Relaxed crystal structures

As2Se3 (Pnma), relaxed in r2SCAN+rVV10:
{"group": "Pnma", "cell": {"a": 11.735, "b": 3.711, "c": 11.447}, "sites": [["As", "4c", 0.5521, 0.25, 0.1738], ["As", "4c", 0.6304, 0.75, 0.4599], ["Se", "4c", 0.6325, 0.75, 0.0557], ["Se", "4c", 0.7081, 0.25, 0.313], ["Se", "4c", 0.4436, 0.75, 0.3761]]}

InAsSe3 (Pnma), relaxed in r2SCAN+rVV10:
{"group": "Pnma", "cell": {"a": 9.871, "b": 3.871, "c": 13.68}, "sites": [["In", "4c", 0.1461, 0.25, 0.0409], ["As", "4c", 0.4543, 0.75, 0.1288], ["Se", "4c", -0.001, 0.75, 0.1236], ["Se", "4c", 0.3417, 0.75, 0.9713], ["Se", "4c", 0.3155, 0.25, 0.1991]]}

InAsSe3 (Cm), relaxed in r2SCAN+rVV10:
{"group": "Cm", "cell": {"a": 7.114, "b": 3.792, "c": 9.495, "beta": 102.11}, "sites": [["In", "2a", 0.3983, 0, 0.1946], ["As", "2a", 0.6319, 0, 0.8053], ["Se", "2a", 0.948, 0, -0.0064], ["Se", "2a", 0.7573, 0, 0.3388], ["Se", "2a", 0.2113, 0, 0.6542]]}

In4As2Se9 (P31m), relaxed in r2SCAN+rVV10:
{"group": "P31m", "cell": {"a": 6.738, "c": 9.464}, "sites": [["In", "1a", 0, 0, 0.2327], ["In", "3c", 0.3267, 0, 0.6125], ["As", "2b", "1/3", "2/3", 0.2279], ["Se", "3c", 0.3556, 0, 0.0821], ["Se", "3c", 0.6766, 0, 0.4196], ["Se", "1a", 0, 0, 0.7672], ["Se", "2b", "1/3", "2/3", 0.7544]]}

InAsSe3 (Pnma), relaxed in r2SCAN+rVV10:
{"group": "Pnma", "cell": {"a": 13.526, "b": 3.739, "c": 10.609}, "sites": [["As", "4c", 0.5582, 0.25, 0.1632], ["In", "4c", 0.6057, 0.75, 0.4616], ["Se", "4c", 0.6253, 0.75, 0.034], ["Se", "4c", 0.6951, 0.25, 0.317], ["Se", "4c", 0.4236, 0.75, 0.3584]]}

As2Se3 (Cmcm), relaxed in r2SCAN:
{"group": "Cmcm", "cell": {"a": 3.55, "b": 8.405, "c": 19.372}, "sites": [["As", "8f", 0, 0.6925, 0.158], ["Se", "4c", 0, 0.8882, 0.25], ["Se", "8f", 0, 0.2937, 0.0837]]}

InAs7Se12 (Pmc21), relaxed in r2SCAN+rVV10:
{"group": "Pmc2_1", "cell": {"a": 7.4, "b": 11.317, "c": 12.136}, "sites": [["In", "2a", 0, 0.2017, 0.6145], ["As", "2b", 0.5, 0.2047, 0.6301], ["As", "4c", 0.2503, 0.9202, 0.5546], ["As", "2a", 0, 0.5786, 0.4462], ["As", "2b", 0.5, 0.579, 0.4409], ["As", "4c", 0.2457, 0.2822, 0.3731], ["Se", "2a", 0, 0.7968, 0.6275], ["Se", "2b", 0.5, 0.8004, 0.6316], ["Se", "4c", 0.2534, 0.0607, 0.7087], ["Se", "2a", 0, 0.1129, 0.4168], ["Se", "2b", 0.5, 0.1182, 0.45], ["Se", "4c", 0.2469, 0.6996, 0.3661], ["Se", "2a", 0, 0.4323, 0.2977], ["Se", "2b", 0.5, 0.438, 0.2953], ["Se", "4c", 0.2488, 0.3702, 0.5554]]}

InAs7Se12 (Pc), relaxed in r2SCAN+rVV10:
{"group": "Pc", "cell": {"a": 7.579, "b": 10.485, "c": 13.242, "beta": 107.31}, "sites": [["In", "2a", -0.0363, 0.2336, -0.0162], ["As", "2a", 0.0554, 0.4261, 0.673], ["As", "2a", 0.2414, 0.0927, 0.5533], ["As", "2a", 0.34, 0.3006, 0.2485], ["As", "2a", 0.4532, 0.2046, 0.9794], ["As", "2a", 0.557, 0.4103, 0.6835], ["As", "2a", 0.7508, 0.0743, 0.5601], ["As", "2a", 0.8295, 0.2543, 0.2199], ["Se", "2a", 0.0383, 0.0995, 0.1659], ["Se", "2a", 0.1319, 0.4309, 0.3231], ["Se", "2a", 0.1717, 0.068, 0.9053], ["Se", "2a", 0.2481, 0.4066, 0.0733], ["Se", "2a", 0.3337, 0.2784, 0.7412], ["Se", "2a", 0.4533, 0.2194, 0.4868], ["Se", "2a", 0.5422, 0.1066, 0.1548], ["Se", "2a", 0.6217, 0.4321, 0.3248], ["Se", "2a", 0.6565, 0.0663, 0.9054], ["Se", "2a", 0.7487, 0.3902, 0.063], ["Se", "2a", 0.8466, 0.2883, 0.7629], ["Se", "2a", 0.9487, 0.2096, 0.4791]]}

AsSe2 (C2/m), relaxed in r2SCAN:
{"group": "C2/m", "cell": {"a": 14.269, "b": 3.882, "c": 5.735, "beta": 108.65}, "sites": [["As", "4i", 0.1474, 0, 0.2967], ["Se", "4i", 0.2201, 0, 0.7312], ["Se", "4i", 0.5133, 0, 0.307]]}

InAsSe3 (P3m1), relaxed in r2SCAN+rVV10:
{"group": "P3m1", "cell": {"a": 3.877, "c": 9.385}, "sites": [["In", "1a", 0, 0, 0], ["As", "1b", "1/3", "2/3", 0.3805], ["Se", "1a", 0, 0, 0.5275], ["Se", "1b", "1/3", "2/3", 0.8515], ["Se", "1c", "2/3", "1/3", 0.1934]]}
